Relaxed structures from a DFT study of Sb on Te's site at the perfect screw dislocation in CdTe (F-43m)

They can include metastable forms and reference structures, such as a clean host or a free molecule. Learned potentials proposed many of the starting structures, and made any amorphous part.

The defect in the perfect supercell (Cd288SbTe287, charge +1, net moment 2 μB), relaxed in r2SCAN:
576
Lattice="24.0947 -22.7167 0 24.0947 22.7167 0 0 0 18.5481" pbc="T T T"
Cd 26.767 -18.932 -0.001
Te 26.769 -16.092 0
Cd 21.417 -15.142 -0.001
Cd 29.446 -15.146 0.003
Te 21.418 -12.302 -0.001
Te 29.448 -12.306 0.004
Cd 16.063 -11.355 -0.002
Cd 24.096 -11.356 0.002
Cd 32.125 -11.36 0.008
Te 16.064 -8.516 -0.001
Te 24.097 -8.516 0.002
Te 32.127 -8.52 0.008
Cd 18.741 -7.57 0.001
Cd 26.774 -7.57 0.005
Cd 34.802 -7.567 0.007
Te 10.707 -4.732 -0.002
Te 18.742 -4.73 0.002
Te 26.78 -4.731 0.004
Te 34.81 -4.729 0.028
Cd 13.385 -3.786 0
Cd 21.42 -3.785 0.004
Cd 29.459 -3.786 0.004
Te 37.473 -0.968 0.01
Te 13.384 -0.946 0.001
Te 21.418 -0.945 0.004
Te 29.452 -0.946 0.004
Cd 8.027 -0.002 -0.001
Cd 16.062 -0.001 0.003
Cd 24.096 0.001 0.005
Cd 32.129 -0.002 0.002
Cd 40.135 -0.001 0.001
Te 8.027 2.838 0.001
Te 16.062 2.841 0.003
Te 24.095 2.841 0.003
Te 32.127 2.838 0.001
Cd 10.704 3.782 0.003
Cd 18.74 3.785 0.004
Cd 26.772 3.786 0.003
Cd 42.831 3.788 -0.002
Te 10.704 6.623 0.004
Te 18.74 6.626 0.003
Te 26.772 6.626 0
Cd 13.382 7.562 0.006
Cd 21.418 7.573 0.002
Cd 29.449 7.572 -0.001
Te 13.382 10.405 0.01
Te 21.416 10.413 -0.001
Cd 16.061 11.336 0.009
Te 16.056 14.178 0.012
Cd 22.754 -18.928 2.317
Te 22.754 -16.089 2.317
Te 30.784 -16.093 2.321
Cd 17.402 -15.141 2.316
Cd 25.432 -15.143 2.319
Te 17.402 -12.302 2.316
Te 25.432 -12.304 2.32
Te 33.463 -12.307 2.325
Cd 12.047 -11.357 2.316
Cd 20.08 -11.355 2.318
Cd 28.109 -11.359 2.323
Te 12.048 -8.517 2.316
Te 20.081 -8.515 2.319
Te 28.111 -8.519 2.323
Te 36.142 -8.519 2.326
Cd 14.725 -7.571 2.318
Cd 22.758 -7.57 2.321
Cd 30.787 -7.574 2.327
Cd 38.821 -7.574 2.329
Te 6.688 -4.733 2.313
Te 14.725 -4.731 2.319
Te 22.76 -4.73 2.322
Te 30.785 -4.734 2.329
Cd 9.366 -3.787 2.316
Cd 17.403 -3.785 2.321
Cd 25.438 -3.785 2.322
Cd 33.459 -3.786 2.339
Cd 41.477 -3.79 2.308
Te 1.329 -0.948 2.312
Te 9.366 -0.947 2.317
Te 17.401 -0.945 2.321
Te 25.435 -0.946 2.323
Te 33.463 -0.946 2.325
Te 41.49 -0.948 2.31
Cd 4.009 -0.001 2.315
Cd 12.044 -0.002 2.32
Cd 20.079 0 2.323
Cd 28.112 0 2.323
Cd 36.139 0 2.32
Cd 44.164 0.003 2.315
Te 4.01 2.838 2.317
Te 12.044 2.838 2.321
Te 20.079 2.841 2.322
Te 28.111 2.839 2.321
Te 36.142 2.841 2.316
Te 44.17 2.842 2.314
Cd 6.688 3.784 2.32
Cd 14.722 3.782 2.323
Cd 22.757 3.786 2.322
Cd 30.788 3.786 2.319
Cd 38.818 3.789 2.315
Te 14.723 6.623 2.324
Te 22.756 6.626 2.32
Te 30.788 6.625 2.317
Te 38.819 6.628 2.314
Cd 9.366 7.569 2.324
Cd 17.401 7.564 2.324
Cd 25.434 7.572 2.319
Cd 33.464 7.573 2.315
Te 17.403 10.406 2.327
Te 25.433 10.412 2.316
Te 33.465 10.412 2.315
Cd 12.043 11.358 2.328
Cd 20.077 11.361 2.316
Cd 28.11 11.358 2.315
Te 20.071 14.203 2.309
Te 28.108 14.198 2.313
Cd 22.751 15.144 2.31
Cd 30.786 15.143 2.314
Te 22.732 17.985 2.295
Cd 25.416 18.93 2.304
Te 38.806 -4.736 2.357
Cd 24.091 -22.713 4.633
Te 24.092 -19.875 4.634
Cd 26.77 -18.929 4.636
Te 18.74 -16.087 4.634
Te 26.77 -16.09 4.637
Cd 21.417 -15.141 4.636
Cd 29.447 -15.145 4.64
Te 13.387 -12.302 4.634
Te 21.418 -12.302 4.636
Te 29.448 -12.306 4.641
Cd 16.064 -11.355 4.635
Cd 24.095 -11.356 4.639
Cd 32.124 -11.36 4.643
Te 16.065 -8.515 4.636
Te 24.096 -8.517 4.64
Te 32.126 -8.52 4.644
Cd 10.707 -7.572 4.634
Cd 18.743 -7.569 4.638
Cd 26.773 -7.572 4.643
Cd 34.803 -7.575 4.645
Te 10.706 -4.732 4.635
Te 18.744 -4.729 4.639
Te 26.772 -4.732 4.644
Te 42.834 -4.733 4.618
Cd 5.346 -3.787 4.629
Cd 13.384 -3.786 4.637
Cd 21.422 -3.785 4.642
Cd 29.447 -3.785 4.648
Te 5.348 -0.947 4.633
Te 13.383 -0.946 4.638
Te 21.419 -0.944 4.641
Te 29.449 -0.946 4.644
Te 37.478 -0.943 4.639
Te 45.508 -0.945 4.629
Cd 8.027 -0.002 4.636
Cd 16.061 -0.001 4.64
Cd 24.096 0 4.642
Cd 32.124 0.002 4.644
Cd 40.156 0.002 4.63
Te 8.028 2.838 4.637
Te 16.062 2.839 4.641
Te 24.095 2.84 4.641
Te 32.126 2.84 4.639
Te 40.157 2.841 4.632
Cd 10.705 3.784 4.64
Cd 18.739 3.783 4.641
Cd 26.773 3.786 4.64
Cd 34.801 3.789 4.634
Cd 42.833 3.79 4.633
Te 10.706 6.623 4.641
Te 18.741 6.624 4.642
Te 26.772 6.626 4.637
Te 34.804 6.628 4.633
Cd 13.382 7.569 4.642
Cd 21.417 7.573 4.638
Cd 29.449 7.572 4.636
Cd 37.481 7.575 4.633
Te 13.384 10.409 4.643
Te 21.416 10.414 4.634
Te 29.449 10.411 4.634
Cd 16.061 11.352 4.644
Cd 24.094 11.359 4.633
Cd 32.125 11.358 4.633
Te 16.064 14.191 4.646
Te 24.091 14.2 4.628
Te 32.125 14.198 4.633
Cd 18.738 15.143 4.634
Cd 26.769 15.145 4.63
Te 26.76 17.985 4.622
Cd 21.414 18.933 4.626
Te 34.795 -4.734 4.656
Cd 37.466 -3.781 4.662
Te 6.686 -4.732 6.948
Cd 41.499 -3.783 6.937
Te 1.336 -0.944 6.95
Te 41.496 -0.944 6.947
Cd 44.173 0.005 6.948
Cd 38.82 3.791 6.949
Te 20.08 14.197 6.949
Te 28.107 14.199 6.949
Cd 22.756 15.145 6.949
Te 22.758 17.985 6.94
Cd 25.434 18.934 6.946
Cd 22.755 -18.926 6.952
Te 22.756 -16.087 6.954
Te 30.786 -16.091 6.957
Cd 17.403 -15.139 6.952
Cd 25.433 -15.142 6.956
Te 17.403 -12.3 6.954
Te 25.433 -12.303 6.957
Te 33.465 -12.305 6.96
Cd 12.047 -11.356 6.952
Cd 20.081 -11.354 6.955
Cd 28.11 -11.358 6.959
Te 12.047 -8.516 6.953
Te 20.082 -8.514 6.957
Te 28.112 -8.518 6.961
Te 36.143 -8.52 6.963
Cd 14.725 -7.57 6.954
Cd 22.76 -7.569 6.959
Cd 30.789 -7.574 6.963
Cd 38.819 -7.577 6.962
Te 14.724 -4.73 6.955
Te 22.762 -4.729 6.962
Te 30.785 -4.734 6.968
Te 38.826 -4.737 6.956
Cd 9.365 -3.787 6.952
Cd 17.402 -3.785 6.957
Cd 25.441 -3.785 6.967
Cd 33.457 -3.785 6.973
Te 9.366 -0.947 6.954
Te 17.401 -0.944 6.958
Te 25.435 -0.945 6.962
Te 33.465 -0.945 6.962
Cd 4.014 0.002 6.953
Cd 12.043 -0.001 6.956
Cd 20.079 0.001 6.96
Cd 28.112 0 6.963
Cd 36.138 0.01 6.953
Te 4.014 2.841 6.954
Te 12.044 2.839 6.958
Te 20.079 2.841 6.96
Te 28.111 2.839 6.959
Te 36.142 2.847 6.953
Te 44.173 2.843 6.95
Cd 6.691 3.786 6.956
Cd 14.721 3.784 6.959
Cd 22.756 3.788 6.958
Cd 30.787 3.786 6.958
Te 14.723 6.625 6.96
Te 22.756 6.628 6.956
Te 30.788 6.626 6.955
Te 38.82 6.63 6.952
Cd 9.368 7.571 6.959
Cd 17.4 7.568 6.96
Cd 25.433 7.573 6.955
Cd 33.464 7.574 6.952
Te 17.403 10.408 6.96
Te 25.432 10.414 6.952
Te 33.465 10.413 6.952
Cd 12.046 11.356 6.962
Cd 20.079 11.357 6.954
Cd 28.11 11.359 6.952
Cd 30.785 15.144 6.951
Te 42.846 -4.734 9.248
Cd 24.095 -22.711 9.268
Te 24.095 -19.873 9.27
Cd 26.772 -18.927 9.272
Te 18.742 -16.085 9.27
Te 26.772 -16.088 9.274
Cd 21.419 -15.138 9.272
Cd 29.449 -15.143 9.275
Te 13.387 -12.299 9.271
Te 21.42 -12.299 9.274
Te 29.45 -12.303 9.277
Cd 16.064 -11.353 9.271
Cd 24.098 -11.354 9.276
Cd 32.126 -11.358 9.278
Te 16.065 -8.514 9.273
Te 24.1 -8.514 9.278
Te 32.13 -8.518 9.281
Cd 10.707 -7.571 9.271
Cd 18.742 -7.568 9.275
Cd 26.777 -7.57 9.28
Cd 34.808 -7.575 9.283
Te 10.705 -4.731 9.271
Te 18.742 -4.728 9.276
Te 26.784 -4.73 9.286
Te 34.806 -4.733 9.287
Cd 5.353 -3.785 9.27
Cd 13.383 -3.786 9.273
Cd 21.42 -3.783 9.279
Cd 29.463 -3.785 9.294
Cd 37.475 -3.775 9.252
Te 5.351 -0.946 9.271
Te 13.383 -0.946 9.275
Te 21.418 -0.943 9.278
Te 29.452 -0.946 9.283
Te 37.482 -0.938 9.268
Te 45.513 -0.942 9.265
Cd 8.029 0 9.273
Cd 16.061 0 9.276
Cd 24.096 0.002 9.28
Cd 32.127 -0.001 9.282
Cd 40.161 0.006 9.265
Te 8.029 2.84 9.275
Te 16.061 2.841 9.277
Te 24.095 2.842 9.277
Te 32.127 2.839 9.277
Te 40.159 2.845 9.268
Cd 10.706 3.786 9.276
Cd 18.739 3.786 9.278
Cd 26.772 3.788 9.277
Cd 34.8 3.793 9.27
Cd 42.836 3.793 9.268
Te 10.707 6.626 9.278
Te 18.74 6.627 9.279
Te 26.772 6.627 9.274
Te 34.804 6.632 9.271
Cd 13.383 7.572 9.278
Cd 21.418 7.572 9.276
Cd 29.449 7.573 9.273
Cd 37.481 7.578 9.268
Te 13.386 10.412 9.28
Te 21.417 10.413 9.273
Te 29.448 10.413 9.27
Cd 16.063 11.355 9.277
Cd 24.095 11.359 9.271
Cd 32.126 11.359 9.271
Te 16.066 14.194 9.278
Te 24.093 14.199 9.268
Te 32.125 14.199 9.27
Cd 18.741 15.143 9.267
Cd 26.771 15.145 9.269
Te 26.769 17.985 9.266
Cd 21.424 18.936 9.258
Cd 22.758 -18.924 11.587
Te 22.758 -16.085 11.59
Te 30.787 -16.089 11.595
Cd 17.404 -15.137 11.588
Cd 25.436 -15.139 11.592
Te 17.404 -12.298 11.59
Te 25.437 -12.299 11.594
Te 33.466 -12.303 11.597
Cd 12.047 -11.356 11.589
Cd 20.082 -11.353 11.592
Cd 28.115 -11.354 11.596
Te 12.047 -8.516 11.59
Te 20.082 -8.513 11.594
Te 28.12 -8.514 11.599
Te 36.147 -8.515 11.603
Cd 14.724 -7.57 11.591
Cd 22.76 -7.568 11.595
Cd 30.797 -7.569 11.601
Cd 38.828 -7.576 11.6
Te 6.689 -4.732 11.589
Te 14.724 -4.73 11.592
Te 22.761 -4.728 11.597
Te 30.816 -4.729 11.612
Te 38.833 -4.734 11.551
Cd 9.367 -3.786 11.591
Cd 17.401 -3.784 11.594
Cd 25.439 -3.783 11.601
Cd 33.5 -3.787 11.624
Cd 41.504 -3.783 11.557
Te 1.336 -0.944 11.587
Te 9.367 -0.946 11.592
Te 17.401 -0.944 11.595
Te 25.435 -0.944 11.598
Te 33.471 -0.947 11.601
Te 41.496 -0.943 11.585
Cd 4.015 0.002 11.589
Cd 12.044 0 11.594
Cd 20.078 0.001 11.597
Cd 28.112 0.002 11.601
Cd 36.139 0.014 11.579
Cd 44.172 0.008 11.579
Te 4.014 2.842 11.591
Te 12.045 2.84 11.595
Te 20.079 2.842 11.597
Te 28.111 2.841 11.596
Te 44.175 2.846 11.586
Te 36.143 2.852 11.589
Cd 6.691 3.788 11.593
Cd 14.722 3.785 11.596
Cd 22.756 3.788 11.596
Cd 30.788 3.787 11.595
Cd 38.82 3.798 11.582
Te 14.723 6.626 11.597
Te 22.756 6.628 11.594
Te 30.788 6.627 11.592
Te 38.82 6.636 11.588
Cd 9.369 7.573 11.595
Cd 17.401 7.57 11.597
Cd 25.434 7.573 11.592
Cd 33.464 7.574 11.591
Te 17.402 10.412 11.596
Te 25.433 10.413 11.59
Te 33.465 10.413 11.59
Cd 12.047 11.362 11.597
Cd 20.08 11.358 11.591
Cd 28.11 11.359 11.589
Te 20.078 14.198 11.588
Te 28.109 14.199 11.588
Cd 22.755 15.143 11.587
Cd 30.786 15.145 11.588
Te 22.757 17.984 11.578
Cd 25.436 18.933 11.585
Te 24.093 -19.873 13.907
Cd 26.772 -18.927 13.909
Te 18.742 -16.081 13.907
Te 26.773 -16.087 13.911
Cd 21.421 -15.138 13.908
Cd 29.45 -15.14 13.912
Te 13.386 -12.301 13.908
Te 21.42 -12.299 13.911
Te 29.454 -12.299 13.915
Cd 16.064 -11.354 13.909
Cd 24.098 -11.354 13.912
Cd 32.132 -11.352 13.915
Te 16.064 -8.515 13.91
Te 24.1 -8.514 13.914
Te 32.142 -8.509 13.92
Cd 10.708 -7.571 13.908
Cd 18.742 -7.569 13.912
Cd 26.777 -7.569 13.916
Cd 34.82 -7.561 13.928
Te 10.707 -4.731 13.909
Te 18.742 -4.729 13.913
Te 26.782 -4.729 13.918
Te 34.878 -4.719 13.939
Te 42.84 -4.736 13.878
Cd 5.35 -3.786 13.908
Cd 13.384 -3.785 13.911
Cd 21.419 -3.784 13.915
Cd 29.46 -3.784 13.923
Cd 37.601 -3.769 13.909
Te 5.35 -0.946 13.909
Te 13.384 -0.945 13.912
Te 21.418 -0.944 13.915
Te 29.454 -0.945 13.918
Te 37.481 -0.927 13.899
Te 45.508 -0.942 13.901
Cd 0.001 0.005 13.904
Cd 8.028 0 13.911
Cd 16.061 0 13.914
Cd 24.095 0.002 13.916
Cd 32.131 0.001 13.921
Cd 40.153 0.023 13.893
Te 8.029 2.84 13.912
Te 16.062 2.841 13.914
Te 24.095 2.842 13.914
Te 32.128 2.84 13.913
Te 40.159 2.859 13.903
Cd 10.706 3.785 13.913
Cd 18.74 3.785 13.915
Cd 26.772 3.788 13.914
Cd 34.803 3.786 13.913
Cd 42.838 3.797 13.902
Te 10.707 6.626 13.914
Te 18.741 6.627 13.915
Te 26.772 6.627 13.911
Te 34.804 6.626 13.91
Cd 13.384 7.568 13.915
Cd 21.419 7.574 13.913
Cd 29.449 7.573 13.91
Cd 37.48 7.576 13.907
Te 13.385 10.411 13.916
Te 21.416 10.414 13.911
Te 29.449 10.413 13.908
Cd 16.062 11.352 13.914
Cd 24.095 11.358 13.909
Cd 32.126 11.359 13.908
Te 16.054 14.194 13.926
Te 24.093 14.199 13.906
Te 32.125 14.199 13.907
Cd 18.729 15.135 13.904
Cd 26.771 15.144 13.906
Te 26.765 17.985 13.907
Cd 21.428 18.938 13.895
Cd 22.756 -18.927 16.226
Te 22.755 -16.088 16.228
Te 30.785 -16.091 16.232
Cd 17.402 -15.14 16.227
Cd 25.434 -15.142 16.23
Te 17.402 -12.3 16.227
Te 25.435 -12.302 16.231
Te 33.463 -12.305 16.235
Cd 12.047 -11.356 16.227
Cd 20.08 -11.354 16.229
Cd 28.113 -11.357 16.233
Te 12.047 -8.517 16.227
Te 20.081 -8.515 16.23
Te 28.116 -8.516 16.234
Te 36.148 -8.528 16.244
Cd 14.725 -7.57 16.229
Cd 22.759 -7.569 16.232
Cd 30.793 -7.57 16.237
Te 6.689 -4.733 16.226
Te 14.724 -4.73 16.23
Te 22.76 -4.729 16.233
Te 30.81 -4.73 16.236
Sb 38.803 -4.74 16.242
Cd 9.367 -3.787 16.228
Cd 17.402 -3.785 16.232
Cd 25.438 -3.784 16.235
Cd 33.494 -3.793 16.243
Cd 41.469 -3.755 16.153
Te 33.473 -0.95 16.235
Te 1.33 -0.947 16.224
Te 9.367 -0.946 16.229
Te 17.401 -0.944 16.232
Te 25.435 -0.945 16.234
Te 41.486 -0.922 16.218
Cd 4.011 0 16.227
Cd 12.044 -0.001 16.231
Cd 20.079 0.001 16.234
Cd 28.112 0.001 16.235
Cd 36.153 -0.009 16.239
Cd 44.179 0.009 16.219
Te 4.011 2.84 16.228
Te 12.045 2.84 16.232
Te 20.079 2.841 16.233
Te 28.111 2.841 16.232
Te 36.144 2.835 16.229
Te 44.169 2.847 16.224
Cd 6.69 3.785 16.23
Cd 14.722 3.784 16.233
Cd 22.757 3.787 16.233
Cd 30.788 3.787 16.232
Cd 38.816 3.791 16.226
Te 14.723 6.626 16.234
Te 22.756 6.627 16.231
Te 30.788 6.626 16.229
Te 38.819 6.63 16.226
Cd 9.368 7.569 16.233
Cd 17.401 7.568 16.233
Cd 25.434 7.573 16.23
Cd 33.464 7.573 16.227
Te 17.401 10.411 16.233
Te 25.433 10.413 16.227
Te 33.465 10.413 16.226
Cd 12.047 11.345 16.238
Cd 20.079 11.36 16.23
Cd 28.11 11.358 16.226
Te 20.071 14.201 16.226
Te 28.109 14.198 16.224
Cd 22.751 15.14 16.223
Cd 30.787 15.144 16.226
Te 22.741 17.983 16.221
Cd 25.425 18.931 16.224
Cd 38.819 -7.53 16.255
Te 24.088 -19.879 18.545
Te 18.739 -16.089 18.545
Te 13.386 -12.302 18.545
Cd 10.708 -7.572 18.546
Te 42.779 -4.729 18.506
Cd 5.349 -3.787 18.544
Cd 37.528 -3.84 18.53
Te 5.348 -0.948 18.545
Te 45.497 -0.949 18.54
Cd 48.181 -0.002 18.542
Te 40.154 2.84 18.543
Cd 34.803 3.786 18.545
Te 34.804 6.625 18.545
Cd 37.479 7.575 18.545
Te 29.449 10.412 18.545
Cd 24.095 11.358 18.545
Cd 32.126 11.358 18.545
Te 24.091 14.198 18.541
Te 32.126 14.198 18.544
Cd 18.723 15.143 18.542
Cd 26.769 15.142 18.542
Te 26.763 17.983 18.541
Cd 21.382 18.929 18.526
